Relaxed structures from a DFT study of As on Ge's site at the 90° Shockley partial in Ge (Fd-3m)

They can include metastable forms and reference structures, such as a clean host or a free molecule. Learned potentials proposed many of the starting structures, and made any amorphous part.

The defect in the dipole's cell (AsGe575), relaxed in r2SCAN:
576
Lattice="19.6782 -19.7375 0.0104 21.9969 19.7375 -0.0297 0 0 16.0607" pbc="T T T"
Ge 20.505 -16.857 0.023
Ge 22.787 -16.024 0.019
Ge 15.744 -13.552 0.015
Ge 22.69 -13.566 0.011
Ge 18.06 -12.731 0.015
Ge 24.969 -12.706 0.006
Ge 11.008 -10.301 0.018
Ge 18.02 -10.263 0.01
Ge 24.931 -10.268 0
Ge 20.34 -9.449 0.005
Ge 20.365 -6.985 0.004
Ge 29.531 -6.262 0
Ge 15.727 -6.156 0.002
Ge 22.686 -6.165 -0.003
Ge 8.611 -6.15 0.013
Ge 29.53 -3.846 0.007
Ge 8.525 -3.673 0.003
Ge 15.828 -3.686 0.002
Ge 22.789 -3.702 -0.005
Ge 36.28 -3.734 0.03
Ge 3.826 -2.883 0.028
Ge 18.2 -2.875 -0.001
Ge 18.517 -0.421 0.006
Ge 38.256 -0.42 0.02
Ge 1.134 0.414 0.044
Ge 35.917 0.411 0.017
Ge 7.676 2.916 -0.002
Ge 21.159 2.872 -0.002
Ge 35.536 2.869 0.005
Ge 14.361 3.022 0.016
Ge 30.673 3.502 0.044
Ge 23.51 3.694 -0.005
Ge 37.844 3.719 -0.005
Ge 16.663 3.771 0.001
Ge 30.675 6.027 0.021
Ge 16.722 6.21 0.004
Ge 23.617 6.158 -0.004
Ge 33.01 6.931 -0.002
Ge 19.028 7.013 -0.003
Ge 25.962 6.961 -0.002
Ge 25.987 9.432 -0.003
Ge 19.043 9.465 0.003
Ge 28.322 10.244 0.01
Ge 14.45 10.272 0.014
Ge 21.35 10.284 -0.005
Ge 14.411 12.709 0.041
Ge 21.309 12.744 -0.002
Ge 28.291 12.726 -0.001
Ge 16.692 13.553 0.011
Ge 23.618 13.561 -0.005
Ge 23.517 16.023 -0.003
Ge 18.87 16.853 0.008
Ge 31.789 -2.979 0.103
Ge 3.497 -0.417 0.09
Ge 7.951 0.446 0.077
As 31.314 -0.558 0.286
Ge 13.923 0.644 0.274
Ge 11.604 0.65 1.307
Ge 11.045 3.003 1.843
Ge 12.194 -6.085 1.946
Ge 12.23 -3.579 1.878
Ge 24.32 0.397 1.936
Ge 8.718 7.068 1.937
Ge 17.05 -16.842 2.034
Ge 19.345 -16.014 2.032
Ge 19.234 -13.555 2.023
Ge 26.125 -13.528 1.999
Ge 14.551 -12.744 2.026
Ge 21.535 -12.738 2.017
Ge 14.523 -10.263 2.014
Ge 21.491 -10.281 2.011
Ge 28.374 -10.247 1.978
Ge 23.791 -9.456 2.009
Ge 30.691 -9.492 1.998
Ge 9.841 -9.444 2.028
Ge 16.854 -9.44 2.021
Ge 30.669 -7.074 2.001
Ge 16.878 -6.966 2.022
Ge 23.806 -7.008 2.006
Ge 9.842 -6.933 2.015
Ge 19.219 -6.159 2.015
Ge 26.108 -6.203 1.994
Ge 26.183 -3.762 1.99
Ge 5.031 -3.695 2.041
Ge 19.324 -3.693 2.019
Ge 28.469 -2.954 2.002
Ge 21.67 -2.871 2.004
Ge 35.147 -2.898 2.043
Ge 7.353 -2.831 2.048
Ge 14.673 -2.815 1.988
Ge 29.023 -0.568 1.973
Ge 21.954 -0.414 1.992
Ge 34.803 -0.446 2.039
Ge 17.488 0.426 2.037
Ge 39.378 0.431 2.009
Ge 4.267 2.885 2.02
Ge 17.722 2.885 2.013
Ge 24.669 2.85 1.989
Ge 27.072 3.626 1.977
Ge 20.044 3.707 2.007
Ge 34.294 3.653 2.016
Ge 6.513 3.766 1.983
Ge 13.275 3.901 1.996
Ge 27.138 6.108 1.991
Ge 34.225 6.131 2.006
Ge 20.149 6.168 2.005
Ge 13.3 6.306 2.007
Ge 29.506 6.889 2.027
Ge 15.608 7.047 2.01
Ge 22.471 6.991 2.001
Ge 29.516 9.402 2.012
Ge 15.603 9.478 2.018
Ge 22.501 9.456 2.005
Ge 17.898 10.293 2.008
Ge 24.824 10.272 2.002
Ge 17.853 12.741 2.011
Ge 24.794 12.742 2.005
Ge 20.145 13.564 2.007
Ge 27.116 13.571 2.006
Ge 20.04 16.019 2.007
Ge 22.326 16.849 2.003
Ge 22.021 19.314 2.01
Ge 32.943 -6.217 2.059
Ge 32.9 -3.777 2.111
Ge 15.175 -0.383 2.085
Ge 4.671 0.431 2.097
Ge 31.969 2.738 2.061
Ge 7.084 -0.359 2.203
Ge 32.414 0.287 2.332
Ge 11.739 -0.357 3.61
Ge 27.689 0.331 3.833
Ge 11.126 -2.766 3.912
Ge 9.891 3.854 3.865
Ge 9.874 6.278 3.921
Ge 20.515 -16.85 4.042
Ge 22.796 -16.013 4.038
Ge 15.753 -13.553 4.033
Ge 22.69 -13.561 4.026
Ge 18.067 -12.732 4.032
Ge 24.978 -12.733 4.018
Ge 11.007 -10.306 4.033
Ge 18.027 -10.267 4.025
Ge 24.932 -10.288 4.013
Ge 20.345 -9.452 4.021
Ge 27.225 -9.472 3.994
Ge 13.335 -9.426 4.013
Ge 20.371 -6.99 4.019
Ge 27.219 -7.047 4.001
Ge 13.347 -6.922 3.99
Ge 29.528 -6.315 4.007
Ge 22.688 -6.165 4.013
Ge 8.68 -6.062 4.034
Ge 15.708 -6.127 4.028
Ge 29.528 -3.918 3.983
Ge 22.792 -3.707 4.011
Ge 36.302 -3.734 4.035
Ge 15.782 -3.645 4.036
Ge 8.666 -3.539 4.028
Ge 3.799 -2.891 4.039
Ge 18.175 -2.86 4.028
Ge 25.111 -2.889 3.993
Ge 3.475 -0.425 4.046
Ge 25.362 -0.433 3.966
Ge 38.299 -0.414 4.022
Ge 1.148 0.422 4.03
Ge 20.86 0.417 4.033
Ge 35.969 0.421 3.987
Ge 28.198 2.757 3.995
Ge 14.296 2.911 3.98
Ge 21.169 2.873 4.012
Ge 35.549 2.871 4.02
Ge 7.624 3.015 4.018
Ge 16.607 3.717 4.014
Ge 23.522 3.693 3.994
Ge 37.855 3.721 4.014
Ge 30.675 6.002 4.041
Ge 16.699 6.174 4.015
Ge 23.628 6.163 4.003
Ge 33.008 6.923 4.015
Ge 19.01 6.99 4.01
Ge 25.976 6.968 3.994
Ge 12.163 7.074 4.013
Ge 19.033 9.446 4.01
Ge 26.005 9.449 4.003
Ge 12.151 9.493 4.016
Ge 14.456 10.279 4.024
Ge 21.34 10.272 4.012
Ge 28.346 10.278 4.008
Ge 14.424 12.711 4.042
Ge 21.301 12.732 4.013
Ge 28.339 12.779 4.007
Ge 16.704 13.555 4.019
Ge 23.607 13.551 4.011
Ge 23.498 16.012 4.01
Ge 18.891 16.855 4.016
Ge 31.757 -3.011 4.137
Ge 18.491 -0.405 4.088
Ge 14.033 0.448 4.064
Ge 30.681 3.464 4.068
Ge 8.049 0.626 4.306
Ge 31.28 -0.625 4.464
Ge 10.359 0.638 5.347
Ge 28.941 -0.599 5.681
Ge 10.926 2.981 5.873
Ge 19.235 -13.557 6.044
Ge 26.124 -13.512 6.04
Ge 14.556 -12.738 6.036
Ge 21.537 -12.736 6.038
Ge 14.525 -10.26 6.019
Ge 21.494 -10.277 6.032
Ge 28.382 -10.259 5.997
Ge 23.797 -9.452 6.02
Ge 30.683 -9.46 6.032
Ge 9.837 -9.448 6.038
Ge 16.857 -9.444 6.029
Ge 16.884 -6.974 6.025
Ge 23.815 -7.001 6.02
Ge 30.672 -7.04 6.034
Ge 9.84 -6.942 6.038
Ge 19.223 -6.164 6.024
Ge 26.121 -6.192 6.007
Ge 12.186 -6.091 6.013
Ge 26.192 -3.75 6.002
Ge 5.013 -3.717 6.035
Ge 19.332 -3.702 6.023
Ge 12.215 -3.588 5.988
Ge 28.5 -2.985 5.972
Ge 21.677 -2.873 6.017
Ge 35.162 -2.901 6.034
Ge 7.315 -2.826 6.025
Ge 21.979 -0.42 6.028
Ge 34.931 -0.429 5.998
Ge 24.316 0.415 5.99
Ge 39.421 0.428 6.021
Ge 4.273 2.898 6.036
Ge 17.706 2.881 6.027
Ge 24.656 2.866 6.005
Ge 13.236 3.744 5.997
Ge 20.039 3.701 6.015
Ge 27.042 3.658 5.983
Ge 34.319 3.664 6.039
Ge 6.524 3.789 6.047
Ge 27.125 6.131 6.005
Ge 34.234 6.14 6.022
Ge 13.269 6.191 6.004
Ge 20.146 6.166 6.018
Ge 29.488 6.918 6.017
Ge 8.734 7.046 5.956
Ge 15.573 7.005 6.019
Ge 22.473 6.982 6.012
Ge 15.587 9.45 6.029
Ge 22.499 9.447 6.017
Ge 29.508 9.418 6.014
Ge 17.89 10.264 6.017
Ge 24.824 10.258 6.013
Ge 17.856 12.711 6.015
Ge 24.788 12.727 6.015
Ge 20.145 13.557 6.021
Ge 27.108 13.552 6.013
Ge 20.049 16.015 6.022
Ge 22.337 16.849 6.024
Ge 22.08 19.323 6.03
Ge 17.044 -16.849 6.058
Ge 19.342 -16.019 6.054
Ge 32.968 -6.245 6.07
Ge 32.933 -3.821 6.103
Ge 14.626 -2.813 6.069
Ge 6.803 -0.387 6.135
Ge 4.5 0.428 6.081
Ge 17.313 0.435 6.096
Ge 32.007 2.752 6.106
Ge 14.889 -0.344 6.204
Ge 32.604 0.324 6.33
Ge 10.225 -0.391 7.626
Ge 27.934 0.337 7.802
Ge 10.846 -2.804 7.92
Ge 25.508 -0.43 7.94
Ge 9.892 3.84 7.913
Ge 15.738 -13.561 8.05
Ge 22.7 -13.556 8.045
Ge 18.056 -12.734 8.05
Ge 24.978 -12.692 8.039
Ge 11.006 -10.299 8.049
Ge 18.019 -10.266 8.043
Ge 24.947 -10.248 8.032
Ge 13.341 -9.454 8.028
Ge 20.34 -9.448 8.038
Ge 27.247 -9.431 8.004
Ge 13.371 -6.965 8.004
Ge 20.368 -6.984 8.037
Ge 27.262 -6.99 8.015
Ge 15.724 -6.157 8.034
Ge 22.691 -6.161 8.028
Ge 29.568 -6.185 8.032
Ge 8.608 -6.149 8.043
Ge 36.308 -3.783 8.018
Ge 8.523 -3.672 8.034
Ge 15.826 -3.687 8.034
Ge 22.799 -3.698 8.027
Ge 29.597 -3.738 8.028
Ge 18.196 -2.875 8.03
Ge 25.131 -2.875 8.008
Ge 18.517 -0.421 8.039
Ge 38.342 -0.428 8.026
Ge 20.853 0.421 8.015
Ge 36.034 0.382 7.995
Ge 28.214 2.8 7.971
Ge 35.53 2.822 8.049
Ge 7.676 2.915 8.03
Ge 21.161 2.875 8.026
Ge 14.361 3.02 8.045
Ge 30.631 3.567 8.03
Ge 23.514 3.695 8.015
Ge 37.832 3.711 8.04
Ge 16.662 3.776 8.03
Ge 30.657 6.07 8.026
Ge 16.72 6.216 8.031
Ge 23.618 6.159 8.023
Ge 9.866 6.262 7.965
Ge 32.999 6.933 8.021
Ge 12.166 7.037 8.006
Ge 19.028 7.015 8.026
Ge 25.964 6.957 8.018
Ge 25.987 9.43 8.025
Ge 12.156 9.458 8.01
Ge 19.043 9.466 8.03
Ge 28.322 10.238 8.028
Ge 14.455 10.263 8.042
Ge 21.351 10.281 8.026
Ge 21.31 12.74 8.03
Ge 28.29 12.722 8.024
Ge 16.711 13.519 8.02
Ge 23.619 13.557 8.027
Ge 23.518 16.019 8.031
Ge 18.886 16.839 8.028
Ge 20.518 -16.852 8.062
Ge 22.797 -16.016 8.054
Ge 3.828 -2.886 8.062
Ge 3.512 -0.418 8.136
Ge 1.159 0.418 8.101
Ge 7.947 0.445 8.111
Ge 14.423 12.695 8.068
Ge 31.908 -2.983 8.155
Ge 13.922 0.644 8.305
Ge 32.469 -0.637 8.648
Ge 11.603 0.649 9.337
Ge 34.755 -0.623 9.802
Ge 12.227 -3.579 9.908
Ge 11.046 3.002 9.873
Ge 26.127 -13.528 10.03
Ge 21.538 -12.731 10.048
Ge 14.498 -10.297 10.044
Ge 21.5 -10.272 10.042
Ge 28.374 -10.249 10.008
Ge 30.687 -9.493 10.024
Ge 23.802 -9.438 10.04
Ge 30.671 -7.074 10.025
Ge 23.826 -6.985 10.035
Ge 9.84 -6.931 10.045
Ge 19.211 -6.168 10.044
Ge 26.135 -6.167 10.023
Ge 12.192 -6.084 9.976
Ge 19.319 -3.698 10.047
Ge 26.225 -3.712 10.021
Ge 35.203 -3.012 10.048
Ge 21.667 -2.872 10.031
Ge 28.537 -2.911 10.047
Ge 14.67 -2.814 10.018
Ge 21.963 -0.416 10.017
Ge 28.771 -0.446 9.951
Ge 24.338 0.403 9.96
Ge 17.724 2.889 10.042
Ge 24.664 2.857 10.017
Ge 34.17 3.529 10.036
Ge 27.061 3.633 10.009
Ge 20.049 3.711 10.037
Ge 6.516 3.767 10.016
Ge 13.276 3.898 10.026
Ge 27.134 6.115 10.021
Ge 34.159 6.051 10.026
Ge 20.149 6.172 10.037
Ge 13.302 6.303 10.037
Ge 15.608 7.046 10.042
Ge 22.474 6.99 10.033
Ge 8.719 7.067 9.967
Ge 29.509 9.413 10.039
Ge 22.501 9.454 10.038
Ge 17.9 10.29 10.041
Ge 24.827 10.267 10.034
Ge 17.853 12.735 10.044
Ge 24.793 12.737 10.038
Ge 20.145 13.559 10.039
Ge 27.117 13.563 10.037
Ge 20.038 16.011 10.037
Ge 22.323 16.845 10.036
Ge 17.049 -16.853 10.066
Ge 19.344 -16.015 10.065
Ge 19.235 -13.556 10.054
Ge 14.503 -12.795 10.053
Ge 16.836 -9.462 10.051
Ge 9.836 -9.441 10.057
Ge 16.868 -6.981 10.052
Ge 32.96 -6.284 10.114
Ge 5.031 -3.701 10.074
Ge 7.351 -2.833 10.081
Ge 15.174 -0.383 10.115
Ge 4.675 0.431 10.141
Ge 17.486 0.43 10.066
Ge 39.366 0.42 10.057
Ge 31.706 2.759 10.113
Ge 4.272 2.884 10.054
Ge 29.496 6.909 10.053
Ge 15.605 9.476 10.052
Ge 22.015 19.31 10.056
Ge 32.942 -3.866 10.157
Ge 7.086 -0.361 10.24
Ge 31.068 0.356 10.359
Ge 11.74 -0.357 11.64
Ge 11.126 -2.766 11.943
Ge 35.732 0.351 11.923
Ge 9.892 3.851 11.895
Ge 24.978 -12.731 12.047
Ge 24.934 -10.285 12.042
Ge 20.337 -9.46 12.048
Ge 27.226 -9.466 12.022
Ge 13.33 -9.43 12.041
Ge 20.367 -6.996 12.046
Ge 27.222 -7.038 12.031
Ge 13.345 -6.925 12.018
Ge 29.531 -6.306 12.027
Ge 22.685 -6.166 12.04
Ge 29.551 -3.901 12.036
Ge 22.79 -3.707 12.035
Ge 25.11 -2.885 12.025
Ge 25.348 -0.427 12.01
Ge 38.156 -0.432 12.004
Ge 27.672 0.356 11.973
Ge 35.483 2.827 12.022
Ge 14.298 2.911 12.011
Ge 21.173 2.874 12.043
Ge 7.627 3.013 12.049
Ge 16.609 3.718 12.045
Ge 23.528 3.691 12.033
Ge 37.808 3.684 12.028
Ge 16.7 6.174 12.048
Ge 23.63 6.161 12.037
Ge 9.874 6.274 11.95
Ge 32.996 6.922 12.042
Ge 19.009 6.995 12.045
Ge 25.981 6.961 12.036
Ge 12.163 7.069 12.04
Ge 26.006 9.444 12.038
Ge 12.15 9.486 12.041
Ge 19.03 9.452 12.049
Ge 21.339 10.273 12.046
Ge 28.346 10.274 12.046
Ge 21.297 12.733 12.049
Ge 28.339 12.775 12.041
Ge 23.604 13.549 12.044
Ge 23.493 16.009 12.044
Ge 18.884 16.853 12.046
Ge 20.516 -16.853 12.071
Ge 22.795 -16.014 12.068
Ge 15.725 -13.584 12.055
Ge 22.691 -13.561 12.056
Ge 18.046 -12.751 12.057
Ge 11.004 -10.307 12.059
Ge 18.017 -10.283 12.053
Ge 8.68 -6.063 12.065
Ge 15.706 -6.13 12.057
Ge 36.31 -3.759 12.088
Ge 15.781 -3.647 12.064
Ge 8.667 -3.54 12.059
Ge 3.795 -2.895 12.072
Ge 18.173 -2.86 12.055
Ge 3.466 -0.429 12.085
Ge 18.494 -0.405 12.113
Ge 1.133 0.418 12.074
Ge 14.033 0.448 12.094
Ge 20.866 0.418 12.059
Ge 28.164 2.792 12.056
Ge 30.645 6.069 12.096
Ge 14.458 10.259 12.069
Ge 14.428 12.684 12.102
Ge 16.703 13.536 12.063
Ge 31.778 -2.991 12.154
Ge 30.604 3.567 12.15
Ge 8.055 0.625 12.338
Ge 31.215 -0.636 12.633
Ge 10.363 0.639 13.378
Ge 28.923 -0.64 13.814
Ge 10.927 2.981 13.903
Ge 14.523 -10.264 14.046
Ge 28.379 -10.263 14.024
Ge 23.789 -9.46 14.048
Ge 23.804 -7.01 14.048
Ge 26.107 -6.203 14.037
Ge 12.187 -6.091 14.042
Ge 26.167 -3.763 14.038
Ge 19.331 -3.703 14.049
Ge 12.216 -3.588 14.017
Ge 28.472 -3.029 14.022
Ge 21.675 -2.874 14.044
Ge 24.314 0.41 14.044
Ge 39.303 0.409 14.03
Ge 13.237 3.746 14.027
Ge 20.041 3.7 14.046
Ge 34.227 6.141 14.046
Ge 13.269 6.192 14.034
Ge 20.146 6.165 14.049
Ge 8.732 7.043 13.984
Ge 22.473 6.981 14.045
Ge 22.5 9.446 14.049
Ge 24.824 10.258 14.046
Ge 24.788 12.727 14.046
Ge 27.108 13.55 14.046
Ge 22.006 19.317 14.046
Ge 17.022 -16.858 14.07
Ge 19.326 -16.03 14.072
Ge 19.224 -13.567 14.067
Ge 26.122 -13.515 14.069
Ge 14.551 -12.743 14.061
Ge 21.528 -12.745 14.063
Ge 21.487 -10.285 14.059
Ge 30.682 -9.47 14.054
Ge 9.838 -9.45 14.07
Ge 16.854 -9.447 14.057
Ge 30.662 -7.053 14.057
Ge 16.883 -6.976 14.052
Ge 9.841 -6.944 14.068
Ge 19.222 -6.166 14.051
Ge 32.948 -6.234 14.111
Ge 32.901 -3.802 14.142
Ge 5.014 -3.719 14.066
Ge 35.143 -2.917 14.081
Ge 7.315 -2.828 14.056
Ge 14.627 -2.812 14.098
Ge 34.861 -0.463 14.063
Ge 21.978 -0.42 14.057
Ge 4.504 0.427 14.108
Ge 17.315 0.434 14.123
Ge 31.987 2.774 14.122
Ge 4.273 2.895 14.064
Ge 17.707 2.879 14.056
Ge 24.652 2.862 14.052
Ge 27.04 3.649 14.066
Ge 34.304 3.666 14.054
Ge 6.524 3.788 14.076
Ge 27.126 6.126 14.056
Ge 29.484 6.928 14.09
Ge 15.575 6.999 14.056
Ge 15.588 9.441 14.072
Ge 29.505 9.424 14.065
Ge 17.886 10.271 14.059
Ge 17.847 12.723 14.068
Ge 20.136 13.564 14.056
Ge 20.036 16.025 14.061
Ge 22.325 16.85 14.055
Ge 6.805 -0.388 14.165
Ge 14.891 -0.344 14.233
Ge 32.567 0.356 14.373
Ge 10.229 -0.391 15.656
Ge 9.893 3.841 15.943
Ge 27.229 -9.459 16.031
Ge 13.373 -6.964 16.032
Ge 27.226 -7.029 16.046
Ge 25.113 -2.88 16.045
Ge 10.848 -2.805 15.95
Ge 25.504 -0.435 15.999
Ge 27.934 0.255 15.971
Ge 20.851 0.418 16.045
Ge 28.23 2.735 16.034
Ge 9.866 6.264 15.995
Ge 12.165 7.04 16.036
Ge 12.154 9.461 16.04
Ge 13.345 -9.452 16.057
